Relaxed structures from a DFT study of these cases:
- the reaction O-H* + HfI4 → O-HfI3* + HI at a full inhibitor layer of acetic acid (bound by AcOH + OH* → C2H3O2* + H2O; 3.4 per nm²), less one molecule per cell, on amorphous SiO2 with 4.1 OH per nm²
- HfI4 adsorbed on a full inhibitor layer of acetic acid (bound by AcOH + OH* → C2H3O2* + H2O; 3.4 per nm²), less one molecule per cell, on amorphous SiO2 with 4.1 OH per nm²
- the reaction O-H* + HfI4 → O-HfI3* + HI at a full inhibitor layer of acetic acid (bound by AcOH + OH* → C2H3O2* + H2O; 3.4 per nm²) on amorphous SiO2 with 4.1 OH per nm²
- the reaction [C2H3O2]* + HfI4 → I* + [C2H3O2]HfI3 at a full inhibitor layer of acetic acid (bound by AcOH + OH* → C2H3O2* + H2O; 3.4 per nm²), less one molecule per cell, on amorphous SiO2 with 4.1 OH per nm²
- the reaction [C2H3O2]* + HfI4 → I* + [C2H3O2]HfI3 at a full inhibitor layer of acetic acid (bound by AcOH + OH* → C2H3O2* + H2O; 3.4 per nm²) on amorphous SiO2 with 4.1 OH per nm²
- HfI4 adsorbed on a full inhibitor layer of acetic acid (bound by AcOH + OH* → C2H3O2* + H2O; 3.4 per nm²) on amorphous SiO2 with 4.1 OH per nm²

They can include metastable forms and reference structures, such as a clean host or a free molecule. Learned potentials proposed many of the starting structures, and made any amorphous part.

A slab (C6H17IO62Si29), relaxed in r2SCAN+rVV10 with the first 34 atoms held:
115
Lattice="12.0481 0 0 -0.1842 12.0409 0 0 0 27.5" pbc="T T F"
H 6.495 8.504 6
H 1.397 2.37 6.221
H 5.891 4.253 6.189
H 11.44 11.547 6.235
O 0.269 11.591 6.618
O 0.771 2.226 6.933
O 8.161 3.645 7.092
H 10.633 4.226 7.212
Si 6.606 3.958 7.436
Si 6.571 8.685 7.449
Si 0.771 0.764 7.654
O 7.192 10.182 7.743
H 2.94 4.14 7.884
Si 9.444 3.98 8.027
O 5.941 2.668 8.148
O 7.549 7.546 8.092
O 5.076 8.57 8.086
O 2.237 0.405 8.21
O 6.488 5.182 8.481
O 9.145 0.083 8.704
O 11.695 0.874 8.784
O 9.067 5.368 8.81
O 3.884 10.753 8.875
O 9.703 2.679 8.951
Si 7.654 6.183 8.968
Si 7.948 10.878 9
Si 3.326 0.06 9.347
Si 10.2 1.178 9.301
Si 4.285 9.267 9.312
O 8.806 9.659 9.647
O 2.968 8.441 9.835
O 6.863 11.426 10.101
O 5.329 9.28 10.562
O 2.308 11.819 10.685
Si 2.997 4.299 9.329
O 3.005 5.894 9.466
O 4.471 1.163 9.661
Si 5.349 2.522 9.654
O 4.363 3.744 9.987
O 1.784 3.602 10.15
O 7.326 6.455 10.528
Si 2.854 7.025 10.577
O 6.534 2.661 10.757
O 10.328 1.094 10.905
Si 9.205 9.485 11.216
O 1.413 6.804 11.291
O 10.689 10.021 11.477
O 11.73 3.266 11.569
O 4.139 7.033 11.582
Si 1.297 3.315 11.673
O 9.016 7.975 11.746
Si 7.103 11.48 11.712
O 9.037 3.173 11.761
Si 10.447 2.356 11.93
Si 4.977 8.401 11.919
Si 7.589 2.466 11.963
Si 7.682 7.08 11.97
Si 2.006 0.298 12.132
O 7.882 0.885 12.057
O 8.2 10.382 12.094
O 1.981 1.932 12.212
O 0.314 11.844 12.336
O 6.411 7.95 12.523
O 1.706 4.582 12.637
Si 1.177 6.122 12.747
O 5.878 11.233 12.744
Si 11.426 10.623 12.783
O 3.985 9.239 12.882
O 8.001 5.939 13.061
O 11.698 6.136 13.325
O 0.276 9.376 13.292
O 2.742 11.609 13.252
O 10.72 1.805 13.41
O 7.028 2.856 13.44
O 1.923 7.179 13.747
O 10.384 11.243 13.876
H 5.628 4.822 14.014
Si 3.349 10.276 13.959
H 5.1 6.47 14.314
Si 1.134 8.494 14.343
Si 5.89 11.355 14.385
Si 10.243 0.693 14.479
O 9.165 4.165 14.587
Si 8.547 5.654 14.553
O 8.67 1.026 14.732
Si 7.32 1.907 14.739
O 6.098 0.862 14.785
C 5.204 5.483 14.77
Si 11.321 6.495 14.887
O 2.268 9.497 14.889
O 7.154 10.461 14.945
O 9.727 6.707 14.961
O 4.528 10.727 14.95
H 4.226 5.128 15.083
O 0.025 7.869 15.357
H 9.435 3.8 15.452
O 7.409 5.907 15.692
H 9.46 9.601 15.753
O 11.033 0.784 15.879
C 6.101 5.593 15.961
O 7.161 2.781 16.123
C 7.629 10.565 16.226
I 0.13 4.742 16.338
H 8.236 8.546 16.43
H 10.71 1.458 16.49
C 8.674 9.543 16.508
O 9.213 2.87 17.014
O 7.219 11.4 16.989
O 5.756 5.481 17.101
C 8.008 2.83 17.174
H 9.085 9.694 17.501
C 7.307 2.859 18.479
H 6.598 3.689 18.474
H 6.733 1.935 18.583
H 8.021 2.958 19.289

A molecule (C2H3HfI3O2), relaxed in r2SCAN+rVV10:
11
C2H3HfI3O2
C -0.128 -1.993 -0.559
C -0.7 -0.642 -0.843
O -0.119 0.331 -0.072
O -1.556 -0.375 -1.63
H 0.946 -1.983 -0.752
H -0.615 -2.74 -1.178
H -0.261 -2.231 0.498
Hf 0.424 1.902 0.831
I 0.294 1.385 3.456
I 2.935 2.447 0.08
I -1.221 3.899 0.169

A molecule (C2H3HfI3O2), relaxed in r2SCAN+rVV10:
11
C2H3HfI3O2
C -1.323 -1.706 0.151
C -0.424 -0.539 0.004
O 0.297 -0.137 0.992
O -0.319 0.117 -1.076
H -0.746 -2.558 0.509
H -1.812 -1.937 -0.79
H -2.066 -1.48 0.918
Hf 1.133 1.458 -0.133
I 2.576 2.172 2.041
I 3.014 0.963 -1.978
I -0.33 3.647 -0.639

A slab (C8H20HfI4O64Si29), relaxed in r2SCAN+rVV10 with the first 34 atoms held:
126
Lattice="12.0481 0 0 -0.1842 12.0409 0 0 0 27.5" pbc="T T F"
H 6.495 8.504 6
H 1.397 2.37 6.221
H 5.891 4.253 6.189
H 11.44 11.547 6.235
O 0.269 11.591 6.618
O 0.771 2.226 6.933
O 8.161 3.645 7.092
H 10.633 4.226 7.212
Si 6.606 3.958 7.436
Si 6.571 8.685 7.449
Si 0.771 0.764 7.654
O 7.192 10.182 7.743
H 2.94 4.14 7.884
Si 9.444 3.98 8.027
O 5.941 2.668 8.148
O 7.549 7.546 8.092
O 5.076 8.57 8.086
O 2.237 0.405 8.21
O 6.488 5.182 8.481
O 9.145 0.083 8.704
O 11.695 0.874 8.784
O 9.067 5.368 8.81
O 3.884 10.753 8.875
O 9.703 2.679 8.951
Si 7.654 6.183 8.968
Si 7.948 10.878 9
Si 3.326 0.06 9.347
Si 10.2 1.178 9.301
Si 4.285 9.267 9.312
O 8.806 9.659 9.647
O 2.968 8.441 9.835
O 6.863 11.426 10.101
O 5.329 9.28 10.562
O 2.308 11.819 10.685
Si 3 4.3 9.33
O 3.002 5.894 9.481
O 4.473 1.162 9.661
Si 5.354 2.519 9.662
O 4.37 3.746 9.987
O 1.786 3.588 10.134
O 7.283 6.483 10.503
Si 2.839 7.027 10.591
O 6.525 2.638 10.793
O 10.338 1.109 10.906
Si 9.209 9.483 11.211
O 1.411 6.791 11.319
O 10.683 10.04 11.472
O 11.729 3.288 11.565
O 4.134 7.04 11.592
Si 1.301 3.323 11.662
O 9.014 7.968 11.725
Si 7.116 11.478 11.713
O 9.028 3.175 11.795
Si 10.452 2.371 11.93
Si 7.666 7.093 11.934
Si 4.97 8.408 11.923
Si 7.591 2.442 11.995
Si 2.02 0.303 12.135
O 7.927 0.868 12.057
O 8.187 10.356 12.098
O 1.967 1.932 12.202
O 0.345 11.812 12.363
O 6.409 7.958 12.531
O 1.741 4.576 12.618
Si 1.205 6.109 12.795
Si 11.428 10.609 12.791
O 5.904 11.267 12.774
O 3.994 9.264 12.879
O 7.985 5.898 12.962
O 2.793 11.65 13.245
O 0.204 9.325 13.313
O 10.732 1.83 13.414
O 11.734 6.086 13.389
O 7.034 2.775 13.494
O 1.953 7.222 13.729
O 10.392 11.261 13.87
H 4.806 6.008 14.034
Si 3.349 10.296 13.956
H 5.677 4.498 14.271
Si 1.13 8.491 14.354
Si 5.909 11.305 14.412
Si 10.298 0.709 14.491
Si 8.501 5.791 14.482
O 9.022 4.294 14.718
O 8.736 1.029 14.808
Si 7.372 1.88 14.82
C 5.133 5.285 14.791
O 9.671 6.866 14.798
O 2.223 9.56 14.848
O 6.205 0.77 14.942
Si 11.253 6.543 14.889
O 7.196 10.427 14.951
O 4.533 10.716 14.957
H 4.246 4.906 15.294
O 7.25 6.265 15.445
O 0.06 7.833 15.389
H 9.392 4.026 15.579
O 1.518 4.947 15.553
H 9.56 9.802 15.605
C 5.999 6.012 15.75
O 11.141 0.809 15.859
O 11.411 5.346 16.015
C 7.495 9.675 16.014
O 7.208 2.768 16.198
C 0.581 4.802 16.301
H 10.815 1.455 16.497
O 6.651 8.944 16.518
C 8.894 9.82 16.467
O 5.558 6.44 16.816
H 8.996 10.806 16.932
O 9.28 2.887 17.05
C 8.08 2.846 17.24
H 9.151 9.054 17.192
C 0.588 4.078 17.599
H 1.443 3.412 17.657
H 11.696 3.551 17.755
I 3.529 8.829 18.009
H 0.664 4.826 18.394
I 8.649 6.547 18.444
Hf 6.078 7.823 18.431
C 7.405 2.885 18.558
H 6.708 3.726 18.587
H 6.817 1.974 18.687
H 8.135 2.992 19.353
I 7.001 10.032 19.788
I 5.238 6.108 20.383

A slab (C8H20O64Si29), relaxed in r2SCAN+rVV10 with the first 34 atoms held:
121
Lattice="12.0481 0 0 -0.1842 12.0409 0 0 0 27.5" pbc="T T F"
H 6.495 8.504 6
H 1.397 2.37 6.221
H 5.891 4.253 6.189
H 11.44 11.547 6.235
O 0.269 11.591 6.618
O 0.771 2.226 6.933
O 8.161 3.645 7.092
H 10.633 4.226 7.212
Si 6.606 3.958 7.436
Si 6.571 8.685 7.449
Si 0.771 0.764 7.654
O 7.192 10.182 7.743
H 2.94 4.14 7.884
Si 9.444 3.98 8.027
O 5.941 2.668 8.148
O 7.549 7.546 8.092
O 5.076 8.57 8.086
O 2.237 0.405 8.21
O 6.488 5.182 8.481
O 9.145 0.083 8.704
O 11.695 0.874 8.784
O 9.067 5.368 8.81
O 3.884 10.753 8.875
O 9.703 2.679 8.951
Si 7.654 6.183 8.968
Si 7.948 10.878 9
Si 3.326 0.06 9.347
Si 10.2 1.178 9.301
Si 4.285 9.267 9.312
O 8.806 9.659 9.647
O 2.968 8.441 9.835
O 6.863 11.426 10.101
O 5.329 9.28 10.562
O 2.308 11.819 10.685
Si 3.002 4.297 9.328
O 3.003 5.891 9.479
O 4.472 1.163 9.662
Si 5.352 2.521 9.657
O 4.371 3.747 9.988
O 1.791 3.571 10.125
O 7.319 6.446 10.522
Si 2.843 7.027 10.587
O 6.535 2.649 10.77
O 10.341 1.099 10.904
Si 9.194 9.477 11.219
O 1.409 6.788 11.307
O 10.675 10.01 11.497
O 11.741 3.281 11.566
O 4.127 7.047 11.595
Si 1.312 3.312 11.655
O 9.011 7.963 11.741
Si 7.108 11.492 11.713
O 9.05 3.178 11.751
Si 10.463 2.365 11.923
Si 4.972 8.41 11.925
Si 7.607 2.466 11.963
Si 7.668 7.078 11.958
Si 1.999 0.29 12.13
O 7.917 0.886 12.055
O 8.177 10.366 12.101
O 1.967 1.92 12.206
O 0.314 11.815 12.339
O 6.416 7.966 12.492
O 1.763 4.569 12.6
Si 1.228 6.1 12.78
Si 11.423 10.603 12.799
O 5.882 11.305 12.763
O 4.012 9.274 12.894
O 7.951 5.932 13.052
O 0.246 9.353 13.337
O 2.735 11.615 13.255
O 10.742 1.804 13.401
O 11.76 6.068 13.384
O 7.066 2.854 13.453
O 1.97 7.218 13.712
O 10.388 11.238 13.892
Si 3.355 10.293 13.969
H 5.593 4.824 14.107
H 5.281 6.549 14.267
Si 1.158 8.481 14.353
Si 5.886 11.397 14.402
Si 10.277 0.695 14.477
O 9.291 4.217 14.487
Si 8.574 5.667 14.513
O 8.718 1.05 14.765
Si 7.377 1.932 14.761
C 5.251 5.597 14.797
O 6.155 0.889 14.875
Si 11.294 6.505 14.887
O 9.709 6.791 14.865
O 2.273 9.512 14.897
O 4.51 10.806 14.964
H 4.235 5.396 15.125
O 7.17 10.631 15.081
H 9.611 3.87 15.338
O 6.413 8.525 15.289
O 0.09 7.807 15.388
O 1.591 4.919 15.469
C 7.229 9.361 15.572
O 7.495 5.755 15.727
O 11.093 0.817 15.867
H 9.321 9.387 15.922
O 11.503 5.307 16.02
C 6.149 5.7 15.983
O 7.262 2.829 16.146
C 0.66 4.709 16.206
H 10.738 1.491 16.458
C 8.403 9.186 16.476
O 9.358 2.971 16.94
H 8.418 8.177 16.875
C 8.154 3.031 17.127
O 5.787 5.735 17.126
H 1.445 3.056 17.28
H 8.347 9.921 17.281
C 0.687 3.824 17.407
H 11.755 3.397 17.604
H 7.015 4.336 18.306
H 0.96 4.441 18.267
C 7.519 3.371 18.424
H 6.746 2.641 18.663
H 8.269 3.423 19.207
